Relaxed crystal structures

NiTcO3 (P-31c), relaxed in r2SCAN+U:
{"group": "P-31c", "cell": {"a": 4.932, "c": 9.802}, "sites": [["Ni", "2a", 0, 0, 0.25], ["Ni", "2c", "1/3", "2/3", 0.25], ["Tc", "4f", "1/3", "2/3", -0.0207], ["O", "12i", 0.327, -0.0148, 0.1214]]}

NiTcO3 (Pnna), relaxed in r2SCAN+U:
{"group": "Pnna", "cell": {"a": 5.158, "b": 4.958, "c": 8.474}, "sites": [["Tc", "4c", 0.25, 0, 0.0953], ["Ni", "4c", 0.25, 0, 0.7141], ["O", "8e", 0.5851, 0.2068, 0.0859], ["O", "4d", 0.0775, 0.25, 0.25]]}

La2NiO4 (I4/mmm), relaxed in r2SCAN+U:
{"group": "I4/mmm", "cell": {"a": 3.887, "c": 12.507}, "sites": [["La", "4e", 0, 0, 0.3637], ["Ni", "2a", 0, 0, 0], ["O", "4c", 0, 0.5, 0], ["O", "4e", 0, 0, 0.1775]]}

NiReO3 (P-31c), relaxed in r2SCAN+U:
{"group": "P-31c", "cell": {"a": 4.705, "c": 10.414}, "sites": [["Ni", "2a", 0, 0, 0.25], ["Ni", "2c", "1/3", "2/3", 0.25], ["Re", "4f", "1/3", "2/3", -0.0105], ["O", "12i", 0.3226, -0.0107, 0.1227]]}
